Relaxed crystal structures

CsAu (Fm-3m), relaxed in r2SCAN+rVV10:
{"group": "Fm-3m", "cell": {"a": 7.133}, "sites": [["Cs", "4b", 0.5, 0.5, 0.5], ["Au", "4a", 0, 0, 0]]}

CsRbAu2 (Fm-3m), relaxed in r2SCAN+rVV10:
{"group": "Fm-3m", "cell": {"a": 8.233}, "sites": [["Cs", "4a", 0, 0, 0], ["Rb", "4b", 0.5, 0.5, 0.5], ["Au", "8c", 0.25, 0.25, 0.25]]}

Cs2LiScAu6 (Fm-3m), relaxed in r2SCAN+rVV10:
{"group": "Fm-3m", "cell": {"a": 10.301}, "sites": [["Cs", "8c", 0.25, 0.25, 0.25], ["Sc", "4a", 0, 0, 0], ["Li", "4b", 0.5, 0.5, 0.5], ["Au", "24e", 0.2595, 0, 0]]}

BaAu2 (Fm-3m), relaxed in r2SCAN+rVV10:
{"group": "Fm-3m", "cell": {"a": 7.46}, "sites": [["Ba", "4a", 0, 0, 0], ["Au", "8c", 0.25, 0.25, 0.25]]}

Ra2AuBi (Fm-3m), relaxed in r2SCAN+rVV10:
{"group": "Fm-3m", "cell": {"a": 8.486}, "sites": [["Ra", "8c", 0.25, 0.25, 0.25], ["Au", "4a", 0, 0, 0], ["Bi", "4b", 0.5, 0.5, 0.5]]}

Cs2AgAu (Fm-3m), relaxed in r2SCAN+rVV10:
{"group": "Fm-3m", "cell": {"a": 8.516}, "sites": [["Cs", "8c", 0.25, 0.25, 0.25], ["Au", "4a", 0, 0, 0], ["Ag", "4b", 0.5, 0.5, 0.5]]}

RbAu (Fm-3m), relaxed in r2SCAN+rVV10:
{"group": "Fm-3m", "cell": {"a": 6.844}, "sites": [["Rb", "4b", 0.5, 0.5, 0.5], ["Au", "4a", 0, 0, 0]]}
